Relaxed surfaces of Ca2Sr3As3 (P63/mcm)

Miller indices refer to the conventional cell with roughly a = 8.8 Å, c = 6.9 Å. A slab's termination, or an adsorbate's site, needn't be the most stable one. Unless it was free, the lattice is the bulk crystal's, which may come from another functional.

A (0001) slab (12 As, 8 Ca and 12 Sr atoms, net moment 2 μB), relaxed in r2SCAN+rVV10:
32
Lattice="8.8256 0 0 -4.4128 7.6432 0 0 0 29.1248" pbc="T T F"
Ca 4.413 2.548 7.967
As 5.355 0.196 9.432
As 1.905 2.907 9.432
As 5.978 4.54 9.432
Sr -1.046 2.06 9.529
Sr 3.152 5.707 9.529
Sr -2.106 7.519 9.529
Ca 0 5.095 10.967
Ca 4.413 2.548 11.215
As -1.679 3.028 12.844
As 2.63 4.675 12.844
As -0.951 7.583 12.844
Sr 6.555 0.033 12.868
Sr 1.164 1.949 12.868
Sr 5.519 5.661 12.868
Ca 0 5.095 14.47
Ca 4.413 2.548 14.655
As 5.363 0.06 16.281
Sr -1.106 1.983 16.257
As 1.783 2.969 16.281
As 6.092 4.615 16.281
Sr 3.249 5.694 16.257
Sr -2.143 7.61 16.257
Ca 0 5.095 17.91
Ca 4.413 2.548 18.158
Sr 6.519 0.124 19.596
Sr 1.261 1.936 19.596
Sr 5.459 5.583 19.596
As -1.565 3.104 19.693
As 2.508 4.736 19.693
As -0.942 7.447 19.693
Ca 0 5.095 21.158

A (0001) slab (12 As, 8 Ca and 12 Sr atoms, net moment 2 μB), relaxed in r2SCAN+rVV10 with the first 16 atoms held:
32
Lattice="8.8256 0 0 -4.4128 7.6432 0 0 0 27.4092" pbc="T T F"
Ca 4.413 2.548 11.131
Ca 0 5.095 11.131
As 3.467 0 12.847
Sr 6.565 0 12.847
Sr 1.13 1.958 12.847
As -1.734 3.003 12.847
As 2.679 4.641 12.847
Sr -3.282 5.685 12.847
Ca 4.413 2.548 14.562
Ca 0 5.095 14.562
Sr 2.261 0 16.278
As 5.358 0 16.278
Sr -1.13 1.958 16.278
As 1.734 3.003 16.278
As -2.679 4.641 16.278
Sr 3.282 5.685 16.278
Ca 4.413 2.548 7.644
Ca 0 5.095 7.644
As 5.236 0 9.137
As 1.795 3.108 9.137
As -2.618 4.535 9.137
Sr 2.195 0 9.549
Sr -1.097 1.901 9.549
Sr 3.315 5.742 9.549
Ca 4.413 2.548 18.063
Ca 0 5.095 18.063
As 3.14 0 19.378
As -1.57 2.72 19.378
As 2.843 4.924 19.378
Sr 6.145 0 19.934
Sr 1.34 2.322 19.934
Sr -3.072 5.321 19.934

A (11-20) slab (18 As, 12 Ca and 18 Sr atoms, net moment 5.9 μB), relaxed in r2SCAN+rVV10 with the first 20 atoms held:
48
Lattice="6.8624 0 0 0 15.2864 0 0 0 28.6384" pbc="T T F"
Ca 0 2.548 12.113
Ca 3.431 2.548 12.113
Ca 0 12.739 12.113
Ca 3.431 12.739 12.113
As 1.716 0 13.058
Sr 5.147 5.685 13.243
Sr 5.147 9.601 13.243
As 1.716 4.641 13.846
As 1.716 10.646 13.846
Sr 5.147 0 14.265
Sr 1.716 7.643 14.374
As 5.147 3.003 14.792
As 5.147 12.284 14.792
Sr 1.716 1.958 15.395
Sr 1.716 13.328 15.395
As 5.147 7.643 15.58
Ca 0 5.095 16.526
Ca 3.431 5.095 16.526
Ca 0 10.191 16.526
Ca 3.431 10.191 16.526
Ca 3.081 4.875 8.099
Ca 3.081 10.411 8.099
As 2.239 7.643 8.605
Sr 5.654 2.249 8.771
Sr 5.654 13.037 8.771
Sr 5.246 7.643 9.545
As 1.699 2.891 9.59
As 1.699 12.396 9.59
Sr 2.075 0 9.963
As 5.048 4.685 10.449
As 5.048 10.602 10.449
As 5.215 0 10.931
Sr 1.542 5.667 10.941
Sr 1.542 9.62 10.941
Sr 4.973 1.976 17.697
As 1.783 7.643 17.707
Sr 4.973 13.31 17.697
As 1.617 2.958 18.189
As 1.617 12.328 18.189
Sr 5.507 7.643 18.675
As 5.13 4.753 19.049
As 5.13 10.534 19.049
Sr 1.815 0 19.094
Sr 2.223 5.394 19.868
Sr 2.223 9.892 19.868
As 5.671 0 20.033
Ca 6.512 2.768 20.54
Ca 6.512 12.518 20.54

A (20-21) slab (24 As, 16 Ca and 24 Sr atoms, net moment 4 μB), relaxed in r2SCAN+rVV10 with the first 20 atoms held:
64
Lattice="8.8256 0 0 4.4128 15.7095 0 0 0 28.5168" pbc="T T F"
Ca 8.826 3.516 12.033
As 6.146 5.237 12.47
As 7.092 9.031 12.708
Ca 4.413 10.751 13.145
Sr 2.152 0.778 13.424
As 7.88 0.778 13.424
Sr 3.282 4.728 13.382
Sr 7.695 12.537 13.465
Ca 8.826 6.514 13.702
As 2.679 8.234 14.139
As 10.559 12.029 14.378
Ca 4.413 13.749 14.815
Sr 6.674 3.776 15.093
As 9.771 3.776 15.093
Sr 5.543 7.726 15.052
Sr 9.956 15.535 15.134
Ca 8.826 9.512 15.371
As 6.146 11.232 15.809
As 7.092 15.027 16.047
Ca 8.826 1.037 16.484
Ca 7.212 0.907 7.493
As 1.063 0.031 7.757
Sr 1.374 2.991 8.34
Sr 2.545 8.04 8.521
Sr 9.782 11.887 8.465
As 5.296 7.229 8.719
Ca 4.481 13.237 8.914
As 10.64 14.683 9.195
As 7.363 3.098 9.388
Sr 6.341 9.979 9.71
Sr 7.644 15.02 9.783
Ca 4.578 4.664 9.875
Sr 7.775 6.224 9.919
As 3.318 10.671 10.104
Ca 8.784 0.479 10.512
As 2.689 2.333 10.928
As 1.815 6.161 10.922
Sr 5.604 1.759 11.596
Ca 4.491 7.614 11.576
Sr 9.932 9.5 11.803
Sr 11.142 13.505 11.847
As 5.443 13.608 11.776
As 7.795 6.655 16.741
Sr 2.097 6.758 16.67
Sr 3.306 10.763 16.714
Sr 3.222 2.795 16.921
Ca 8.748 12.65 16.941
As 6.137 2.221 17.588
As 11.423 14.102 17.595
Ca 8.867 4.075 18.004
As 9.92 9.592 18.413
Sr 5.463 14.039 18.598
Ca 8.661 15.599 18.642
Sr 5.594 5.243 18.734
Sr 6.897 10.284 18.807
As 1.463 1.455 19.129
As 2.598 5.581 19.322
Ca 8.757 7.026 19.603
As 7.942 13.034 19.798
Sr 10.693 12.223 19.995
Sr 3.457 8.376 20.052
Sr 7.452 1.562 20.177
As 7.763 4.522 20.76
Ca 1.614 3.646 21.024

A (10-10) slab (12 As, 8 Ca and 12 Sr atoms, net moment 3.9 μB), relaxed in r2SCAN+rVV10 with the first 12 atoms held:
32
Lattice="6.8624 0 0 0 8.8256 0 0 0 28.7284" pbc="T T F"
As 1.716 2.679 12.341
As 5.147 6.146 12.341
Ca 0 0 12.795
Ca 3.431 0 12.795
Sr 5.147 3.282 13.385
Sr 1.716 5.543 13.385
As 5.147 0.946 15.343
Sr 1.716 2.152 15.343
Sr 5.147 6.674 15.343
As 1.716 7.88 15.343
Sr 5.147 3.282 17.301
Sr 1.716 5.543 17.301
Sr 5.147 2.722 7.426
Sr 1.716 6.104 7.426
As 1.716 3.229 7.797
As 5.147 5.597 7.797
Sr 1.716 1.128 9.746
Sr 5.147 7.698 9.746
Ca 0 4.413 10.188
Ca 3.431 4.413 10.188
As 5.147 1.766 10.546
As 1.716 7.059 10.546
Ca 0 0 17.943
Ca 3.431 0 17.943
As 1.716 2.672 18.344
As 5.147 6.154 18.344
As 5.147 1.683 20.1
As 1.716 7.143 20.1
Ca 0 4.413 20.322
Ca 3.431 4.413 20.322
Sr 1.716 1.203 21.053
Sr 5.147 7.623 21.053
